Relaxed structures from a DFT study of Li on C's site in C (Fd-3m)

They can include metastable forms, forms that only their symmetry keeps from distorting, and reference structures, such as a clean host or a free molecule. Many lattices were held, and may come from another functional. Learned potentials proposed many of the starting structures, and made any amorphous part.

A supercell with the defect (215 C and 1 Li atoms, charge -3), relaxed in r2SCAN:
216
Lattice="0 0 10.6793 0 -10.6793 0 10.6793 0 0" pbc="T T T"
C 4.11 -6.781 0.339
C 2.117 -4.787 0.335
C 0.444 -10.235 0.445
C 4.005 -10.234 0.445
C 7.57 -10.24 0.447
C 9.344 -8.456 0.445
C 2.23 -8.446 0.45
C 0.454 -6.67 0.45
C 7.564 -6.675 0.445
C 9.345 -4.895 0.445
C 4 -3.124 0.45
C 7.565 -3.114 0.445
C 2.225 -1.335 0.445
C 5.786 -1.335 0.445
C 9.339 -1.329 0.447
C 5.803 -8.473 0.452
C 5.776 -4.899 0.45
C 0.425 -3.095 0.452
C 6.686 -9.355 1.331
C 10.223 -9.356 1.339
C 3.115 -9.338 1.335
C 4.899 -7.569 1.307
C 8.454 -7.564 1.335
Li 3.111 -5.78 1.338
C 6.669 -5.784 1.335
C 10.24 -5.785 1.335
C 1.33 -4 1.306
C 8.455 -4.005 1.335
C 3.115 -2.231 1.335
C 6.686 -2.213 1.339
C 10.223 -2.213 1.33
C 1.336 -0.445 1.335
C 4.894 -0.445 1.335
C 8.454 -0.445 1.335
C 1.329 -7.57 1.363
C 4.901 -3.999 1.364
C 2.225 -10.234 2.225
C 5.786 -10.234 2.224
C 9.339 -10.24 2.223
C 0.425 -8.474 2.217
C 7.565 -8.456 2.224
C 4 -8.446 2.22
C 5.776 -6.669 2.22
C 9.345 -6.675 2.225
C 0.455 -4.9 2.219
C 7.564 -4.895 2.225
C 2.231 -3.124 2.219
C 5.805 -3.095 2.217
C 9.345 -3.114 2.224
C 0.444 -1.335 2.224
C 4.005 -1.335 2.225
C 7.57 -1.329 2.223
C 2.118 -6.783 2.332
C 4.114 -4.787 2.333
C 1.332 -9.35 3.117
C 4.89 -9.339 3.11
C 8.453 -9.345 3.115
C 3.086 -7.57 3.12
C 6.669 -7.559 3.11
C 10.229 -7.567 3.117
C 1.331 -5.814 3.119
C 4.901 -5.756 3.121
C 8.455 -5.785 3.114
C 3.144 -4 3.119
C 6.68 -4.002 3.118
C 10.24 -4.01 3.11
C 1.34 -2.23 3.11
C 4.897 -2.219 3.117
C 8.456 -2.224 3.115
C 3.115 -0.445 3.114
C 6.675 -0.443 3.115
C 10.234 -0.447 3.115
C 0.445 -10.237 4.005
C 4.004 -10.235 4.006
C 7.564 -10.233 4.004
C 2.232 -8.474 4.024
C 5.781 -8.451 4.001
C 9.342 -8.455 4.005
C 0.426 -6.668 4.024
C 4 -6.67 3.996
C 7.565 -6.674 4.006
C 2.231 -4.9 3.995
C 5.805 -4.902 4.025
C 9.345 -4.896 4.005
C 0.449 -3.119 4.001
C 3.998 -3.095 4.024
C 7.567 -3.114 4.005
C 2.226 -1.335 4.005
C 5.785 -1.333 4.005
C 9.346 -1.336 4.004
C 3.111 -9.356 4.907
C 6.673 -9.342 4.893
C 10.234 -9.344 4.895
C 1.332 -7.567 4.9
C 4.89 -7.559 4.89
C 8.453 -7.565 4.895
C 3.115 -5.785 4.889
C 6.686 -5.781 4.907
C 10.223 -5.789 4.906
C 1.34 -4.01 4.889
C 4.897 -4.002 4.9
C 8.456 -4.004 4.895
C 3.119 -2.213 4.906
C 6.675 -2.225 4.895
C 10.236 -2.227 4.893
C 1.335 -0.447 4.895
C 4.895 -0.443 4.895
C 8.454 -0.445 4.895
C 2.227 -10.24 5.79
C 5.784 -10.233 5.784
C 9.345 -10.234 5.784
C 0.445 -8.455 5.787
C 4.004 -8.456 5.785
C 7.563 -8.454 5.784
C 2.225 -6.675 5.784
C 5.786 -6.674 5.785
C 9.339 -6.673 5.79
C 0.444 -4.896 5.784
C 4.005 -4.895 5.784
C 7.57 -4.896 5.79
C 2.226 -3.114 5.784
C 5.785 -3.114 5.787
C 9.346 -3.115 5.783
C 0.446 -1.336 5.783
C 4.003 -1.329 5.79
C 7.565 -1.335 5.785
C 1.334 -9.345 6.676
C 4.895 -9.345 6.673
C 8.454 -9.344 6.675
C 3.115 -7.564 6.675
C 6.675 -7.565 6.673
C 10.234 -7.565 6.676
C 1.336 -5.785 6.675
C 4.894 -5.785 6.675
C 8.454 -5.785 6.675
C 3.115 -4.005 6.675
C 6.675 -4.004 6.676
C 10.234 -4.004 6.673
C 1.335 -2.224 6.673
C 4.895 -2.224 6.676
C 8.454 -2.225 6.675
C 3.115 -0.445 6.675
C 6.674 -0.445 6.675
C 10.235 -0.445 6.675
C 0.445 -10.233 7.566
C 4.003 -10.24 7.559
C 7.564 -10.234 7.565
C 2.225 -8.456 7.564
C 5.785 -8.455 7.562
C 9.346 -8.454 7.566
C 0.444 -6.674 7.564
C 4.005 -6.675 7.565
C 7.57 -6.673 7.559
C 2.225 -4.895 7.565
C 5.786 -4.895 7.564
C 9.339 -4.896 7.559
C 0.445 -3.114 7.562
C 4.004 -3.114 7.564
C 7.563 -3.115 7.566
C 2.227 -1.329 7.559
C 5.784 -1.336 7.566
C 9.345 -1.335 7.564
C 3.119 -9.355 8.443
C 4.897 -7.567 8.45
C 6.686 -5.789 8.443
C 10.222 -5.781 8.443
C 1.332 -4.002 8.449
C 3.111 -2.213 8.443
C 6.674 -9.344 8.455
C 10.236 -9.342 8.456
C 1.34 -7.559 8.46
C 8.456 -7.565 8.454
C 3.115 -5.784 8.46
C 4.89 -4.01 8.46
C 8.453 -4.004 8.454
C 6.673 -2.227 8.457
C 10.234 -2.225 8.454
C 1.334 -0.443 8.454
C 4.895 -0.446 8.454
C 8.454 -0.445 8.455
C 2.225 -10.235 9.343
C 5.785 -10.236 9.344
C 9.346 -10.233 9.345
C 0.448 -8.451 9.348
C 3.997 -8.473 9.326
C 7.567 -8.455 9.344
C 5.803 -6.667 9.326
C 9.344 -6.674 9.343
C 0.425 -4.902 9.324
C 7.565 -4.895 9.343
C 2.232 -3.095 9.324
C 5.781 -3.118 9.348
C 9.342 -3.114 9.344
C 0.444 -1.333 9.344
C 4.004 -1.335 9.343
C 7.563 -1.336 9.345
C 2.23 -6.67 9.353
C 4 -4.899 9.353
C 1.34 -9.339 10.239
C 4.897 -9.349 10.232
C 8.456 -9.345 10.234
C 3.142 -7.569 10.23
C 6.679 -7.567 10.232
C 10.239 -7.56 10.239
C 1.329 -5.756 10.228
C 4.899 -5.812 10.23
C 8.454 -5.785 10.235
C 3.086 -3.999 10.229
C 6.669 -4.01 10.24
C 10.229 -4.002 10.232
C 1.332 -2.219 10.232
C 4.89 -2.23 10.239
C 8.453 -2.224 10.234
C 3.115 -0.445 10.235
C 6.675 -0.446 10.234
C 10.234 -0.443 10.234
